Relaxed structures from a DFT study of these cases:
- rutile TiO2 with 1 Ca for Ti and 1 O vacancy in 8 formula units; lowest arrangement found, stress-free
- anatase TiO2 with 1 Ca for Ti and 1 O vacancy in 8 formula units; lowest arrangement found, stress-free
- α-PbO2-type TiO2 with 1 Ca for Ti and 1 O vacancy in 8 formula units; lowest arrangement found, stress-free
- brookite TiO2 with 1 Ca for Ti and 1 O vacancy in 8 formula units; lowest arrangement found, stress-free

They can include metastable forms, forms that only their symmetry keeps from distorting, and reference structures, such as a clean host or a free molecule. Many lattices were held, and may come from another functional. Learned potentials proposed many of the starting structures, and made any amorphous part.

A crystal, started in the rutile structure (CaTi7O15), loosely relaxed in PBEsol with the lattice free:
{"group": "Imm2", "cell": {"a": 6.411, "b": 12.201, "c": 6.688}, "sites": [["Ca", "2b", 0, 0.5, 0.551], ["O", "2a", 0, 0, 0.1836], ["O", "2a", 0, 0, 0.8052], ["O", "2b", 0, 0.5, 0.8807], ["O", "4d", 0, 0.2462, 0.187], ["O", "4d", 0, 0.2556, 0.7901], ["O", "8e", 0.1963, 0.121, 0.5051], ["O", "8e", 0.2076, 0.3573, 0.4821], ["Ti", "2a", 0, 0, 0.5191], ["Ti", "4d", 0, 0.1199, 0.0006], ["Ti", "4d", 0, 0.2489, 0.4743], ["Ti", "4d", 0, 0.3559, 0.9775]]}

A crystal, started in the rutile structure (CaTi7O15), relaxed in PBEsol with the lattice free:
{"group": "Cm", "cell": {"a": 13.989, "b": 6.355, "c": 7.211, "beta": 120.9}, "sites": [["Ca", "2a", 0.2526, 0, 0.2849], ["O", "2a", 0.0018, 0, 0.6879], ["O", "2a", 0.0046, 0.5, 0.1834], ["O", "2a", 0.0141, 0, 0.337], ["O", "2a", 0.2483, 0, 0.9481], ["O", "2a", 0.2568, 0, 0.6041], ["O", "2a", 0.2577, 0.5, 0.4242], ["O", "2a", 0.258, 0.5, 0.0736], ["O", "4b", 0.1014, 0.2184, 0.0746], ["O", "4b", 0.1342, 0.3102, 0.6413], ["O", "4b", 0.3738, 0.3051, 0.8769], ["O", "4b", 0.4057, 0.2014, 0.4013], ["Ti", "2a", 0.0106, 0.5, 0.4432], ["Ti", "2a", 0.1276, 0, 0.6152], ["Ti", "2a", 0.1418, 0.5, 0.1617], ["Ti", "2a", 0.2546, 0.5, 0.815], ["Ti", "2a", 0.3575, 0, 0.9032], ["Ti", "2a", 0.3895, 0.5, 0.3768], ["Ti", "2a", 0.498, 0.5, 0.935]]}

A crystal, started in the rutile structure (CaTi7O15), relaxed in r2SCAN+rVV10 with the lattice free:
{"group": "Cm", "cell": {"a": 13.999, "b": 6.365, "c": 7.038, "beta": 120.1}, "sites": [["Ca", "2a", 0.2481, 0, 0.2226], ["O", "2a", 0.0071, 0, 0.6916], ["O", "2a", 0.2435, 0, 0.5455], ["O", "2a", 0.2493, 0, 0.9073], ["O", "2a", 0.2527, 0.5, 0.0769], ["O", "2a", 0.2536, 0.5, 0.4397], ["O", "2a", 0.4982, 0.5, 0.3091], ["O", "2a", 0.4985, 0, 0.82], ["O", "4b", 0.0976, 0.2196, 0.1223], ["O", "4b", 0.1284, 0.3095, 0.6224], ["O", "4b", 0.369, 0.3042, 0.8677], ["O", "4b", 0.4006, 0.2021, 0.4005], ["Ti", "2a", 0.0044, 0.5, 0.5672], ["Ti", "2a", 0.1216, 0, 0.6361], ["Ti", "2a", 0.138, 0.5, 0.1158], ["Ti", "2a", 0.2494, 0.5, 0.6992], ["Ti", "2a", 0.352, 0, 0.811], ["Ti", "2a", 0.3848, 0.5, 0.3952], ["Ti", "2a", 0.4943, 0.5, 0.0464]]}

A crystal, started in the rutile structure (CaTi7O15), relaxed in LDA with the lattice free:
{"group": "Cm", "cell": {"a": 13.827, "b": 6.326, "c": 6.869, "beta": 119.58}, "sites": [["Ca", "2a", 0.2494, 0, 0.227], ["O", "2a", 0.005, 0, 0.696], ["O", "2a", 0.2404, 0, 0.5426], ["O", "2a", 0.2485, 0, 0.9092], ["O", "2a", 0.2529, 0.5, 0.4389], ["O", "2a", 0.2544, 0.5, 0.0704], ["O", "2a", 0.4979, 0, 0.8244], ["O", "2a", 0.4992, 0.5, 0.3082], ["O", "4b", 0.0991, 0.219, 0.1187], ["O", "4b", 0.128, 0.309, 0.6251], ["O", "4b", 0.3691, 0.3033, 0.8677], ["O", "4b", 0.4009, 0.2024, 0.4003], ["Ti", "2a", 0.0046, 0.5, 0.5681], ["Ti", "2a", 0.1201, 0, 0.6349], ["Ti", "2a", 0.1401, 0.5, 0.1173], ["Ti", "2a", 0.2496, 0.5, 0.7081], ["Ti", "2a", 0.3509, 0, 0.8108], ["Ti", "2a", 0.3844, 0.5, 0.3928], ["Ti", "2a", 0.4955, 0.5, 0.0369]]}

A crystal, started in the columbite structure (1 Ca, 15 O and 7 Ti atoms), loosely relaxed in PBEsol with the lattice free:
23
Lattice="-0.0671 -0.3685 5.0271 5.4259 6.0403 -0.4708 -4.2588 5.0699 -0.3493" pbc="T T T"
O -3.199 5.949 -0.16
O 3.774 7.808 -0.164
O -0.663 7.476 -0.007
O 4.498 5.329 0.147
Ti 0.612 6.184 0.741
Ca -1.98 3.989 0.893
Ti 3.404 4.129 1.025
Ti -0.383 1.204 1.445
O 1.655 4.602 1.418
O 1.674 7.269 1.616
O -0.344 2.902 2.163
O -0.599 5.676 2.188
O -0.068 9.081 2.236
O -3.191 5.249 2.413
O 4.045 6.519 2.463
Ti 0.608 4.174 3.11
Ti 1.054 10.289 3.124
Ti 2.562 7.157 3.305
O 2.292 9.004 3.45
Ti -1.906 6.189 3.589
O 1.78 2.812 3.665
O 1.595 5.764 4.054
O -0.625 4.586 4.461

A crystal, started in the columbite structure (1 Ca, 15 O and 7 Ti atoms), relaxed in PBEsol with the lattice free:
23
Lattice="-0.2104 0.1869 5.0154 4.6979 5.3713 0.0146 -4.6457 5.3283 0.4039" pbc="T T T"
O -1.231 1.981 0.569
O 3.587 4.62 0.653
Ti 0.407 6.706 0.934
O -1.364 7.337 1.107
Ca -2.241 3.974 1.324
Ti -0.092 0.892 1.432
Ti 2.312 3.58 1.376
O 0.657 4.845 1.987
O 1.157 2.029 2.339
O 1.242 7.44 2.337
O -3.82 4.74 2.835
O 3.483 6.094 3.066
O -1.351 3.49 3.35
O -1.56 8.707 3.519
Ti 0.106 4.583 3.726
Ti 2.348 7.34 3.87
Ti -0.207 9.883 4.23
O -1.214 5.831 4.391
Ti -2.582 7.115 4.396
O 1.224 5.944 4.64
O 1.02 3.325 4.797
O 0.819 8.412 4.916
O -3.778 5.902 5.316

A crystal, started in the columbite structure (1 Ca, 15 O and 7 Ti atoms), loosely relaxed in r2SCAN+rVV10 with the lattice free:
23
Lattice="-0.2073 0.1841 5.0217 4.6925 5.372 0.0143 -4.6411 5.3297 0.3987" pbc="T T T"
O -1.23 1.985 0.571
O 3.586 4.615 0.653
Ti 0.414 6.71 0.95
O -1.366 7.32 1.108
Ca -2.205 4.005 1.316
Ti -0.1 0.889 1.433
Ti 2.314 3.567 1.372
O 0.641 4.851 1.981
O 1.142 2.041 2.341
O 1.231 7.453 2.347
O -3.802 4.754 2.839
O 3.468 6.079 3.065
O -1.335 3.473 3.346
O -1.552 8.697 3.517
Ti 0.103 4.585 3.728
Ti 2.35 7.335 3.874
Ti -0.197 9.871 4.229
O -1.225 5.821 4.374
Ti -2.587 7.112 4.386
O 1.223 5.945 4.651
O 1.025 3.325 4.802
O 0.829 8.417 4.925
O -3.778 5.907 5.316

A crystal, started in the columbite structure (1 Ca, 15 O and 7 Ti atoms), loosely relaxed in LDA with the lattice free:
23
Lattice="-0.2045 0.1857 4.9699 4.657 5.3059 0.0194 -4.6058 5.2643 0.3976" pbc="T T T"
O -1.227 1.972 0.554
O 3.568 4.567 0.646
Ti 0.393 6.607 0.92
O -1.359 7.251 1.103
Ca -2.227 3.933 1.296
Ti -0.094 0.888 1.417
Ti 2.278 3.552 1.379
O 0.678 4.79 1.964
O 1.142 2.026 2.324
O 1.22 7.36 2.313
O -3.767 4.698 2.808
O 3.446 6.016 3.03
O -1.338 3.455 3.296
O -1.542 8.594 3.497
Ti 0.117 4.513 3.697
Ti 2.314 7.263 3.832
Ti -0.2 9.776 4.2
O -1.185 5.737 4.407
Ti -2.548 7.03 4.358
O 1.23 5.854 4.593
O 1.008 3.265 4.767
O 0.814 8.299 4.863
O -3.744 5.828 5.262

A crystal, started in the brookite structure (1 Ca, 15 O and 7 Ti atoms), loosely relaxed in PBEsol with the lattice free:
23
Lattice="-0.0709 -0.0547 5.1901 -0.1415 5.5206 -0.0582 -9.5046 0.2385 0.1275" pbc="T T T"
O -7.415 2.432 0.278
O -7.181 5.309 0.321
Ti -1.321 4.983 0.488
Ca -3.543 2.415 0.942
O -9.45 1.06 1.045
O -5.272 3.839 0.964
O -0.202 3.534 1.528
Ti -8.414 2.501 1.934
O -4.685 0.877 2.134
Ti -6.164 5.149 2.092
O -2.452 4.497 2.161
O -2.389 1.747 2.702
O -7.377 0.821 2.932
O -7.181 3.615 2.904
Ti -1.323 3.162 3.216
Ti -3.3 0.148 3.262
O -9.396 2.211 3.63
O -5.032 4.608 3.659
O -0.279 4.756 4.094
Ti -8.413 0.868 4.496
Ti -6.472 3.84 4.727
O -2.222 3.419 4.773
O -2.691 0.442 5.007

A crystal, started in the brookite structure (1 Ca, 15 O and 7 Ti atoms), loosely relaxed in PBEsol with the lattice free:
23
Lattice="0.0783 0.1648 5.2765 0.0461 5.5052 0.1742 -9.4685 -0.0784 -0.1397" pbc="T T T"
O -7.248 1.902 0.249
Ti -3.597 2.187 0.394
O -4.833 3.49 0.705
Ti -1.134 5.071 0.967
O -0.005 0.863 1.056
Ca -5.831 5.276 1.698
O -0.105 3.632 1.818
O -3.892 1.24 1.945
Ti -8.161 2.281 1.973
O -2.093 4.857 2.638
O -7.421 0.745 2.834
O -6.915 3.314 2.808
Ti -3.526 0.307 3.481
O -9.347 2.043 3.6
O -4.735 4.577 3.58
Ti -0.888 3.676 3.653
O -4.659 1.743 4.373
Ti -8.161 0.727 4.503
Ti -5.997 3.404 4.523
O 0.001 4.919 4.559
O -2.46 0.646 5.032
O -2.083 3.425 5.071
O -6.982 4.806 5.207

A crystal, started in the brookite structure (1 Ca, 15 O and 7 Ti atoms), loosely relaxed in PBEsol with the lattice free:
23
Lattice="-0.0865 0.015 5.2185 -0.144 5.6071 0.0157 -9.5523 0.2433 0.1546" pbc="T T T"
O -7.575 2.697 0.389
O -6.696 5.096 0.471
Ti -3.393 2.04 0.627
Ti -1.307 4.989 0.636
O -0.085 0.85 1.055
O -0.314 3.705 1.632
O -4.599 0.854 1.711
Ti -8.616 2.524 1.93
Ti -6.322 5.52 2.216
O -2.491 4.82 2.308
O -2.675 2.106 2.432
O -7.275 1.217 2.691
O -7.28 3.928 2.979
Ti -3.426 0.356 3.119
Ti -1.376 3.289 3.341
O -9.626 2.337 3.634
O -5.1 4.992 3.641
O -0.555 4.751 4.261
Ca -8.285 0.76 4.621
Ti -6.387 3.672 4.594
O -2.741 0.629 4.935
O -4.97 2.565 4.922
O -2.408 3.37 5.035

A crystal, started in the brookite structure (1 Ca, 15 O and 7 Ti atoms), loosely relaxed in PBEsol with the lattice free:
23
Lattice="-0.1377 0.0402 5.2557 -0.0693 5.5645 0.0421 -9.4911 0.1179 0.2463" pbc="T T T"
O -7.233 2.424 0.35
O -6.966 5.085 0.434
O -9.369 1.356 0.748
Ti -3.553 2.242 0.871
Ca -1.354 5.156 1.007
O -4.829 3.742 1.08
O -4.813 0.961 1.816
Ti -8.362 2.482 1.947
Ti -5.829 4.916 1.962
O -0.305 3.351 2.182
O -2.72 2.199 2.595
O -7.038 3.653 2.922
O -2.51 5.018 2.962
O -8.088 1.127 3.124
Ti -3.825 0.803 3.554
Ti -1.631 3.624 3.58
O -5.133 4.963 3.779
O -4.903 2.177 4.387
O -0.193 4.636 4.439
Ti -6.192 3.465 4.624
Ti -8.395 0.533 4.842
O -3.017 0.797 5.223
O -2.431 3.345 5.233

A crystal, started in the brookite structure (1 Ca, 15 O and 7 Ti atoms), relaxed in PBEsol with the lattice free:
23
Lattice="-0.1706 -0.0216 5.3364 0.1851 5.5453 -0.0229 -9.564 -0.312 0.3039" pbc="T T T"
O -2.318 0.995 0.269
O -6.751 4.76 0.338
O -7.209 2.04 0.431
Ti -0.933 5.188 0.7
O -9.179 0.468 0.947
Ti -3.829 1.822 1.073
O -4.792 3.449 1.163
O -9.478 3.248 1.849
O -4.83 0.573 1.862
O -1.94 4.761 2.142
Ti -8.17 2.003 2.216
Ti -5.897 4.745 2.168
O -2.641 2.18 2.606
O -6.961 3.13 3.033
Ti -1.231 3.207 2.979
O -7.335 0.359 3.086
Ca -3.379 0.243 3.711
O -9.365 1.623 3.728
O -4.923 4.372 3.751
O -1.449 4.138 4.574
O -4.838 1.753 4.698
Ti -5.902 3.234 4.768
Ti -8.089 0.627 4.909

A crystal, started in the brookite structure (1 Ca, 15 O and 7 Ti atoms), loosely relaxed in r2SCAN+rVV10 with the lattice free:
23
Lattice="-0.1699 -0.0229 5.343 0.174 5.532 -0.0247 -9.5516 -0.2926 0.3035" pbc="T T T"
O -2.303 1.028 0.273
O -6.766 4.747 0.327
O -7.203 2.039 0.418
Ti -0.943 5.192 0.713
O -9.163 0.498 0.965
Ti -3.82 1.837 1.077
O -4.776 3.468 1.143
O -4.829 0.596 1.869
O -9.468 3.271 1.865
O -1.957 4.754 2.141
Ti -8.177 1.999 2.204
Ti -5.889 4.738 2.168
O -2.65 2.188 2.627
O -6.955 3.125 3.022
Ti -1.235 3.205 2.995
O -7.324 0.369 3.087
Ca -3.373 0.25 3.723
O -9.371 1.614 3.725
O -4.921 4.359 3.744
O -1.45 4.142 4.586
O -4.844 1.743 4.707
Ti -5.906 3.22 4.76
Ti -8.079 0.619 4.903

A crystal, started in the brookite structure (1 Ca, 15 O and 7 Ti atoms), loosely relaxed in LDA with the lattice free:
23
Lattice="-0.1786 -0.021 5.2874 0.18 5.4818 -0.0228 -9.4665 -0.3028 0.3185" pbc="T T T"
O -2.274 1.018 0.271
O -6.697 4.699 0.34
O -7.132 2.028 0.436
Ti -0.919 5.141 0.711
O -9.073 0.496 0.983
Ti -3.787 1.803 1.073
O -4.738 3.415 1.156
O -4.786 0.566 1.859
O -9.386 3.24 1.861
O -1.963 4.7 2.109
Ti -8.104 1.961 2.191
Ti -5.836 4.674 2.157
O -2.631 2.148 2.607
O -6.888 3.093 3.004
Ti -1.231 3.177 2.958
O -7.265 0.361 3.073
Ca -3.346 0.242 3.691
O -9.29 1.598 3.709
O -4.87 4.322 3.73
O -1.436 4.119 4.529
O -4.809 1.712 4.661
Ti -5.861 3.186 4.723
Ti -8.013 0.62 4.865
